Relaxed surfaces of SnTi3O8 (P-421m)

Miller indices refer to the conventional cell with roughly a = 4.6 Å, c = 12.1 Å. A slab's termination, or an adsorbate's site, needn't be the most stable one. Unless it was free, the lattice is the bulk crystal's, which may come from another functional.

A (110) slab (64 O, 8 Sn and 24 Ti atoms), relaxed in r2SCAN:
96
Lattice="6.5549 0 0 0 12.1013 0 0 0 27.1446" pbc="T T F"
O 1.639 0.86 7.223
O 1.639 3.839 7.268
O 1.639 6.772 7.283
O 1.639 9.694 7.255
Ti 1.639 2.286 8.268
Ti 1.639 5.279 8.334
Ti 1.639 8.27 8.3
O 3.67 2.378 8.427
O 6.162 2.378 8.427
Sn 1.639 11.33 8.428
O 3.704 11.269 8.433
O 6.129 11.269 8.433
O 3.684 5.312 8.5
O 6.149 5.312 8.5
O 3.686 8.281 8.504
O 6.146 8.281 8.504
Sn 4.916 0.79 8.727
Ti 4.916 3.861 8.841
Ti 4.916 9.709 8.825
Ti 4.916 6.787 8.861
O 1.639 0.807 9.774
O 1.639 3.835 9.832
O 1.639 6.79 9.849
O 1.639 9.773 9.878
O 4.916 3.82 10.63
O 4.916 6.79 10.633
O 4.916 9.753 10.605
O 4.916 0.818 10.711
Ti 1.639 3.853 11.619
Ti 1.639 6.783 11.632
Ti 1.639 9.714 11.701
Sn 1.639 0.799 11.789
O 0.321 2.397 11.885
O 2.956 2.397 11.885
O 0.35 5.316 11.869
O 2.928 5.316 11.869
O 0.351 8.278 11.871
O 2.927 8.278 11.871
O 0.38 11.267 11.926
O 2.897 11.267 11.926
Sn 4.916 11.324 12.021
Ti 4.916 2.343 12.064
Ti 4.916 5.289 12.075
Ti 4.916 8.254 12.118
O 4.916 3.837 13.197
O 4.916 6.778 13.212
O 4.916 9.691 13.247
O 4.916 0.863 13.263
O 1.639 0.863 13.881
O 1.639 3.837 13.948
O 1.639 6.778 13.932
O 1.639 9.691 13.898
Ti 1.639 8.254 15.026
Ti 1.639 2.343 15.081
Ti 1.639 5.289 15.07
Sn 1.639 11.324 15.124
O 3.657 11.267 15.219
O 6.175 11.267 15.219
O 3.598 2.397 15.259
O 6.234 2.397 15.259
O 3.627 5.316 15.275
O 6.205 5.316 15.275
O 3.628 8.278 15.274
O 6.204 8.278 15.274
Sn 4.916 0.799 15.356
Ti 4.916 9.714 15.443
Ti 4.916 3.853 15.526
Ti 4.916 6.783 15.513
O 1.639 0.818 16.434
O 1.639 3.82 16.515
O 1.639 6.79 16.511
O 1.639 9.753 16.539
O 4.916 3.835 17.312
O 4.916 6.79 17.295
O 4.916 9.773 17.267
O 4.916 0.807 17.37
Ti 1.639 3.861 18.303
Ti 1.639 6.787 18.284
Ti 1.639 9.709 18.319
Sn 1.639 0.79 18.418
O 0.406 5.312 18.645
O 2.871 5.312 18.645
O 0.409 8.281 18.64
O 2.869 8.281 18.64
O 0.393 2.378 18.717
O 2.885 2.378 18.717
O 0.426 11.269 18.711
O 2.851 11.269 18.711
Sn 4.916 11.33 18.717
Ti 4.916 5.279 18.811
Ti 4.916 8.27 18.845
Ti 4.916 2.286 18.877
O 4.916 0.86 19.921
O 4.916 3.839 19.877
O 4.916 6.772 19.861
O 4.916 9.694 19.889

A (100) slab (48 O, 6 Sn and 18 Ti atoms), relaxed in r2SCAN:
72
Lattice="4.635 0 0 0 12.1013 0 0 0 28.1347" pbc="T T F"
O 4.033 9.713 7.249
O 3.939 0.868 7.288
O 3.954 3.841 7.313
O 3.95 6.777 7.329
Ti 4.431 2.336 8.244
Ti 4.442 5.296 8.322
Ti 4.443 8.257 8.267
Sn 4.607 11.337 8.263
O 1.046 0.809 9.016
O 1.014 3.834 9.09
O 1.013 6.799 9.098
O 1.073 9.758 9.089
O 3.271 2.379 9.657
O 3.236 5.318 9.688
O 3.247 8.285 9.673
O 3.273 11.264 9.749
Ti 2.163 6.804 10.536
Sn 2.307 0.787 10.58
Ti 2.136 3.848 10.551
Ti 2.244 9.753 10.551
O 1.374 5.326 11.445
O 1.383 8.279 11.443
O 1.363 2.392 11.467
O 1.399 11.257 11.451
O 3.72 0.842 12.03
O 3.712 3.834 12.017
O 3.707 6.79 12.012
O 3.694 9.702 12.004
Ti 4.56 2.392 12.933
Ti 4.486 5.302 12.937
Ti 4.512 8.25 12.889
Sn 4.619 11.31 12.917
O 0.889 0.843 13.77
O 0.895 3.842 13.799
O 0.89 6.782 13.803
O 0.927 9.702 13.821
O 3.244 2.399 14.313
O 3.207 5.319 14.332
O 3.212 8.26 14.335
O 3.207 11.258 14.364
Sn 2.302 0.792 15.218
Ti 2.195 3.851 15.245
Ti 2.168 6.799 15.198
Ti 2.242 9.709 15.201
O 1.376 2.399 16.131
O 1.389 5.312 16.123
O 1.395 8.268 16.118
O 1.402 11.26 16.105
O 3.716 0.844 16.683
O 3.701 3.822 16.692
O 3.691 6.775 16.69
O 3.681 9.709 16.668
Ti 4.562 2.348 17.584
Ti 4.48 5.298 17.599
Ti 4.454 8.254 17.584
Sn 4.625 11.314 17.555
O 0.956 0.837 18.385
O 0.918 6.783 18.447
O 0.93 3.816 18.461
O 0.954 9.722 18.477
O 3.39 2.343 19.045
O 3.33 5.302 19.037
O 3.331 8.267 19.045
O 3.364 11.292 19.119
Ti 2.125 6.805 19.813
Sn 2.289 0.765 19.872
Ti 2.126 3.845 19.868
Ti 2.114 9.765 19.89
O 1.632 5.324 20.805
O 1.636 8.26 20.821
O 1.621 11.233 20.846
O 1.716 2.388 20.886
